Relaxed structures: Cmc21 MoP2(010) on Pa-3 MgSe2(100)

8 cells of MoP2(010) on 3 of MgSe2(100), with [100] along [010]; the film is strained by +2.1% and −3.2% in the plane and +0.4% along its normal. The learned potential PET-MAD placed the film on the substrate, for up to three pairs of terminations. DFT then relaxed up to 6 Å on each side of the interface, with the rest of the substrate held and the rest of the film rigid, and the same atoms of each slab alone.

The interface (36 Mg, 48 Mo, 96 P and 72 Se atoms), relaxed in r2SCAN+rVV10:
252
Lattice="6.4411 0 0 0 19.3233 0 0 0 50.4" pbc="T T F"
Se 5.731 0.814 7.585
Se 3.928 4.031 7.58
Se 5.731 7.255 7.585
Se 3.928 10.472 7.58
Se 5.731 13.696 7.585
Se 3.928 16.913 7.58
Mg 3.337 0.027 8.511
Mg 6.322 3.251 8.511
Mg 3.337 6.468 8.511
Mg 6.322 9.692 8.511
Mg 3.337 12.909 8.511
Mg 6.322 16.133 8.511
Se 2.534 2.607 8.902
Se 0.686 5.831 8.905
Se 2.534 9.049 8.902
Se 0.686 12.272 8.905
Se 2.534 15.489 8.902
Se 0.686 18.713 8.905
Se 5.732 2.509 10.935
Se 3.929 5.727 10.937
Se 5.732 8.95 10.935
Se 3.929 12.168 10.937
Se 5.732 15.391 10.935
Se 3.929 18.609 10.937
Mg 3.185 3.2 11.528
Mg 0.034 6.424 11.531
Mg 3.185 9.642 11.528
Mg 0.034 12.865 11.531
Mg 3.185 16.083 11.528
Mg 0.034 19.306 11.531
Se 2.534 0.686 12.256
Se 0.686 3.907 12.256
Se 2.534 7.127 12.256
Se 0.686 10.348 12.256
Se 2.534 13.568 12.256
Se 0.686 16.789 12.256
Se 5.755 0.686 14.104
Se 3.907 3.907 14.104
Se 5.755 7.127 14.104
Se 3.907 10.348 14.104
Se 5.755 13.568 14.104
Se 3.907 16.789 14.104
Mg 3.22 0 14.79
Mg 0 3.22 14.79
Mg 3.22 6.441 14.79
Mg 0 9.662 14.79
Mg 3.22 12.882 14.79
Mg 0 16.103 14.79
Se 2.534 2.534 15.476
Se 0.686 5.755 15.476
Se 2.534 8.976 15.476
Se 0.686 12.196 15.476
Se 2.534 15.417 15.476
Se 0.686 18.637 15.476
Se 5.755 2.534 17.325
Se 3.907 5.755 17.325
Se 5.755 8.976 17.325
Se 3.907 12.196 17.325
Se 5.755 15.417 17.325
Se 3.907 18.637 17.325
Mg 0 0 18.011
Mg 3.22 3.22 18.011
Mg 0 6.441 18.011
Mg 3.22 9.662 18.011
Mg 0 12.882 18.011
Mg 3.22 16.103 18.011
Se 2.534 0.686 18.697
Se 0.686 3.907 18.697
Se 2.534 7.127 18.697
Se 0.686 10.348 18.697
Se 2.534 13.568 18.697
Se 0.686 16.789 18.697
Se 5.688 0.718 20.504
Se 5.797 7.137 20.537
Se 3.978 10.379 20.503
Se 3.868 16.799 20.537
Se 3.882 3.909 20.553
Se 5.784 13.57 20.554
Mg 6.434 3.259 21.197
Mg 3.231 12.92 21.197
Mg 3.287 6.436 21.252
Mg 0.022 9.647 21.288
Mg 6.379 16.098 21.252
Mg 3.201 19.309 21.287
Se 2.511 2.527 21.927
Se 0.747 5.787 21.915
Se 2.6 9.013 21.873
Se 0.713 12.188 21.927
Se 2.477 15.449 21.915
Se 0.624 18.674 21.874
Se 5.694 2.761 23.705
Se 3.974 12.424 23.704
Se 4.007 5.601 23.881
Se 6.13 9.11 23.87
Se 5.661 15.263 23.883
Se 3.538 18.771 23.869
Mg 5.911 0.146 24.093
Mg 3.758 9.809 24.091
Mg 0.01 6.604 24.372
Mg 3.216 16.265 24.372
Mg 3.115 3.1 24.525
Mg 0.112 12.761 24.525
Se 2.803 7.374 24.914
Se 0.426 17.035 24.914
Se 0.719 4.093 25.11
Se 2.507 13.754 25.111
Se 1.457 0.564 25.686
Se 1.775 10.225 25.688
P 6.41 2.004 27.033
P 6.423 6.853 27.046
P 3.263 11.666 27.032
P 3.249 16.515 27.045
P 3.344 2.186 27.064
P 6.329 11.847 27.064
P 3.178 6.811 27.169
P 0.053 16.473 27.169
Mo 1.659 0.75 28.318
Mo 1.573 10.412 28.319
Mo 4.852 0.72 28.387
Mo 1.593 5.538 28.421
Mo 4.826 5.554 28.415
P 6.414 8.503 28.448
Mo 4.821 10.382 28.387
Mo 1.639 15.2 28.421
Mo 4.847 15.216 28.415
P 3.259 18.164 28.448
P 0.02 3.667 28.513
P 3.199 8.547 28.475
P 3.212 13.328 28.513
P 0.033 18.209 28.474
P 3.241 3.701 28.558
P 6.432 13.363 28.558
P 0.029 1.257 30.136
P 3.203 10.919 30.136
P 3.251 1.275 30.16
P 3.212 6.116 30.165
P 6.427 6.118 30.174
P 6.422 10.937 30.16
P 0.02 15.778 30.165
P 3.246 15.779 30.174
Mo 1.594 7.977 30.345
Mo 1.638 17.639 30.345
Mo 1.619 3.12 30.373
Mo 4.857 3.13 30.369
Mo 4.821 7.966 30.352
Mo 1.613 12.781 30.373
Mo 4.816 12.791 30.369
Mo 4.852 17.628 30.352
P 0.014 4.562 31.628
P 3.232 4.563 31.627
P 3.211 9.384 31.615
P 6.434 9.388 31.619
P 0 14.225 31.627
P 3.217 14.224 31.628
P 0.021 19.046 31.615
P 3.239 19.05 31.619
P 1.616 2.166 32.679
P 4.837 2.166 32.679
P 1.616 6.997 32.679
P 4.837 6.997 32.679
P 1.616 11.827 32.679
P 4.837 11.827 32.679
P 1.616 16.658 32.679
P 4.837 16.658 32.679
Mo 0.005 0.728 33.909
Mo 3.226 0.728 33.909
Mo 0.005 5.559 33.909
Mo 3.226 5.559 33.909
Mo 0.005 10.389 33.909
Mo 3.226 10.389 33.909
Mo 0.005 15.22 33.909
Mo 3.226 15.22 33.909
P 1.615 3.716 34.17
P 4.836 3.716 34.17
P 1.615 8.546 34.17
P 4.836 8.546 34.17
P 1.615 13.377 34.17
P 4.836 13.377 34.17
P 1.615 18.208 34.17
P 4.836 18.208 34.17
P 1.615 1.299 35.726
P 4.836 1.299 35.726
P 1.615 6.13 35.726
P 4.836 6.13 35.726
P 1.615 10.96 35.726
P 4.836 10.96 35.726
P 1.615 15.791 35.726
P 4.836 15.791 35.726
Mo 0.004 3.14 35.987
Mo 3.225 3.14 35.987
Mo 0.004 7.971 35.987
Mo 3.225 7.971 35.987
Mo 0.004 12.801 35.987
Mo 3.225 12.801 35.987
Mo 0.004 17.632 35.987
Mo 3.225 17.632 35.987
P 1.616 4.58 37.215
P 4.837 4.58 37.215
P 1.616 9.411 37.215
P 4.837 9.411 37.215
P 1.616 14.242 37.215
P 4.837 14.242 37.215
P 1.616 19.073 37.215
P 4.837 19.073 37.215
P 0.006 2.149 38.275
P 3.227 2.149 38.275
P 0.006 6.98 38.275
P 3.227 6.98 38.275
P 0.006 11.81 38.275
P 3.227 11.81 38.275
P 0.006 16.641 38.275
P 3.227 16.641 38.275
Mo 1.619 0.726 39.511
Mo 4.84 0.726 39.511
Mo 1.619 5.557 39.511
Mo 4.84 5.557 39.511
Mo 1.619 10.387 39.511
Mo 4.84 10.387 39.511
Mo 1.619 15.218 39.511
Mo 4.84 15.218 39.511
P 0.01 3.702 39.741
P 3.231 3.702 39.741
P 0.01 8.533 39.741
P 3.231 8.533 39.741
P 0.01 13.363 39.741
P 3.231 13.363 39.741
P 0.01 18.194 39.741
P 3.231 18.194 39.741
P 0.009 1.277 41.419
P 3.23 1.277 41.419
P 0.009 6.107 41.419
P 3.23 6.107 41.419
P 0.009 10.938 41.419
P 3.23 10.938 41.419
P 0.009 15.769 41.419
P 3.23 15.769 41.419
Mo 1.62 3.161 41.469
Mo 4.841 3.161 41.469
Mo 1.62 7.991 41.469
Mo 4.841 7.991 41.469
Mo 1.62 12.822 41.469
Mo 4.841 12.822 41.469
Mo 1.62 17.653 41.469
Mo 4.841 17.653 41.469
P 0.009 4.473 42.859
P 3.229 4.473 42.859
P 0.009 9.304 42.859
P 3.229 9.304 42.859
P 0.009 14.134 42.859
P 3.229 14.134 42.859
P 0.009 18.965 42.859
P 3.229 18.965 42.859

The strained slab of Cmc21 MoP2(010) alone (48 Mo and 96 P atoms), relaxed in r2SCAN+rVV10:
144
Lattice="6.4411 0 0 0 19.3233 0 0 0 30.24" pbc="T T F"
P 0.004 2.107 7.199
P 3.225 2.107 7.199
P 0.004 6.937 7.199
P 3.225 6.937 7.199
P 0.004 11.768 7.199
P 3.225 11.768 7.199
P 0.004 16.599 7.199
P 3.225 16.599 7.199
Mo 1.614 0.77 8.531
Mo 4.835 0.77 8.531
Mo 1.614 5.6 8.531
Mo 4.835 5.6 8.531
Mo 1.614 10.431 8.531
Mo 4.835 10.431 8.531
Mo 1.614 15.262 8.531
Mo 4.835 15.262 8.531
P 0.004 3.695 8.691
P 3.225 3.695 8.691
P 0.004 8.526 8.691
P 3.225 8.526 8.691
P 0.004 13.357 8.691
P 3.225 13.357 8.691
P 0.004 18.188 8.691
P 3.225 18.188 8.691
P 0.004 1.275 10.324
P 3.225 1.275 10.324
P 0.004 6.106 10.324
P 3.225 6.106 10.324
P 0.004 10.937 10.324
P 3.225 10.937 10.324
P 0.004 15.767 10.324
P 3.225 15.767 10.324
Mo 1.614 3.135 10.543
Mo 4.835 3.135 10.543
Mo 1.614 7.966 10.543
Mo 4.835 7.965 10.543
Mo 1.614 12.796 10.543
Mo 4.835 12.796 10.543
Mo 1.614 17.627 10.543
Mo 4.835 17.627 10.543
P 0.004 4.567 11.795
P 3.224 4.567 11.795
P 0.004 9.398 11.795
P 3.224 9.398 11.795
P 0.004 14.229 11.795
P 3.224 14.229 11.795
P 0.004 19.059 11.795
P 3.224 19.059 11.795
P 1.614 2.167 12.852
P 4.835 2.167 12.852
P 1.614 6.998 12.852
P 4.835 6.998 12.852
P 1.614 11.829 12.852
P 4.835 11.829 12.852
P 1.614 16.659 12.852
P 4.835 16.659 12.852
Mo 0.003 0.729 14.082
Mo 3.223 0.729 14.082
Mo 0.003 5.56 14.082
Mo 3.223 5.56 14.082
Mo 0.003 10.39 14.082
Mo 3.223 10.39 14.082
Mo 0.003 15.221 14.082
Mo 3.223 15.221 14.082
P 1.613 3.717 14.342
P 4.833 3.717 14.342
P 1.613 8.547 14.342
P 4.833 8.547 14.342
P 1.613 13.378 14.342
P 4.833 13.378 14.342
P 1.613 18.209 14.342
P 4.833 18.209 14.342
P 1.613 1.3 15.899
P 4.833 1.3 15.899
P 1.613 6.131 15.899
P 4.833 6.131 15.899
P 1.613 10.961 15.899
P 4.833 10.961 15.899
P 1.613 15.792 15.899
P 4.833 15.792 15.899
Mo 0.002 3.141 16.16
Mo 3.223 3.141 16.16
Mo 0.002 7.972 16.16
Mo 3.223 7.972 16.16
Mo 0.002 12.803 16.16
Mo 3.223 12.803 16.16
Mo 0.002 17.633 16.16
Mo 3.223 17.633 16.16
P 1.614 4.582 17.388
P 4.834 4.582 17.388
P 1.614 9.412 17.388
P 4.834 9.412 17.388
P 1.614 14.243 17.388
P 4.834 14.243 17.388
P 1.614 19.074 17.388
P 4.834 19.074 17.388
P 0.004 2.15 18.448
P 3.225 2.15 18.448
P 0.004 6.981 18.448
P 3.225 6.981 18.448
P 0.004 11.812 18.448
P 3.225 11.812 18.448
P 0.004 16.642 18.448
P 3.225 16.642 18.448
Mo 1.617 0.727 19.684
Mo 4.837 0.727 19.684
Mo 1.617 5.558 19.684
Mo 4.837 5.558 19.684
Mo 1.617 10.389 19.684
Mo 4.837 10.389 19.684
Mo 1.617 15.22 19.684
Mo 4.837 15.22 19.684
P 0.008 3.703 19.913
P 3.229 3.703 19.913
P 0.008 8.534 19.913
P 3.229 8.534 19.913
P 0.008 13.365 19.913
P 3.229 13.365 19.913
P 0.008 18.195 19.913
P 3.229 18.195 19.913
P 0.007 1.278 21.592
P 3.228 1.278 21.592
Mo 1.618 3.162 21.642
Mo 4.838 3.162 21.642
P 0.007 6.109 21.592
P 3.228 6.109 21.592
Mo 1.618 7.993 21.642
Mo 4.838 7.993 21.642
P 0.007 10.939 21.592
P 3.228 10.939 21.592
Mo 1.618 12.823 21.642
Mo 4.838 12.823 21.642
P 0.007 15.77 21.592
P 3.228 15.77 21.592
Mo 1.618 17.654 21.642
Mo 4.838 17.654 21.642
P 0.006 4.474 23.032
P 3.227 4.474 23.032
P 0.006 9.305 23.032
P 3.227 9.305 23.032
P 0.006 14.136 23.032
P 3.227 14.136 23.032
P 0.006 18.966 23.032
P 3.227 18.966 23.032
